Relaxed structures: R-3m GaGeTe(0001) on P63/mmc MoTe2(0001)

3 cells of GaGeTe(0001) on 4 of MoTe2(0001), with [1-100] along [11-20]; the film is strained by +1.0% and +1.0% in the plane and −0.4% along its normal. The learned potential PET-MAD placed the film on the substrate, for up to three pairs of terminations. DFT then relaxed up to 6 Å on each side of the interface, with the rest of the substrate held and the rest of the film rigid, and the same atoms of each slab alone.

The strained slab of R-3m GaGeTe(0001) alone (12 Ga, 12 Ge and 12 Te atoms), relaxed in r2SCAN+rVV10:
36
Lattice="7.0916 0 0 -3.5458 6.1415 0 0 0 33.6" pbc="T T F"
Te 4.021 0.969 6.9
Te 0.476 3.016 6.9
Te 4.021 5.063 6.9
Ga 6.385 0.969 8.139
Ga 2.84 3.016 8.139
Ga -0.706 5.064 8.139
Ge 6.385 0.969 10.567
Ge 2.839 3.016 10.567
Ge -0.707 5.063 10.567
Ge 1.658 0.97 11.349
Ge 5.204 3.018 11.349
Ge 1.658 5.065 11.349
Ga 1.659 0.97 13.777
Ga 5.205 3.017 13.777
Ga 1.659 5.064 13.777
Te 4.022 0.972 15.018
Te 0.476 3.019 15.018
Te 4.022 5.066 15.018
Te 1.66 0.973 18.584
Te 5.206 3.02 18.584
Te 1.66 5.067 18.584
Ga 4.024 0.973 19.825
Ga 0.478 3.02 19.825
Ga 4.024 5.067 19.825
Ge 4.022 0.97 22.253
Ge 0.476 3.017 22.253
Ge 4.022 5.064 22.253
Ge 6.386 0.97 23.047
Ge 2.841 3.018 23.047
Ge -0.705 5.065 23.047
Ga 6.391 0.972 25.473
Ga 2.845 3.019 25.473
Ga -0.701 5.066 25.473
Te 1.664 0.973 26.708
Te 5.21 3.021 26.708
Te 1.664 5.068 26.708
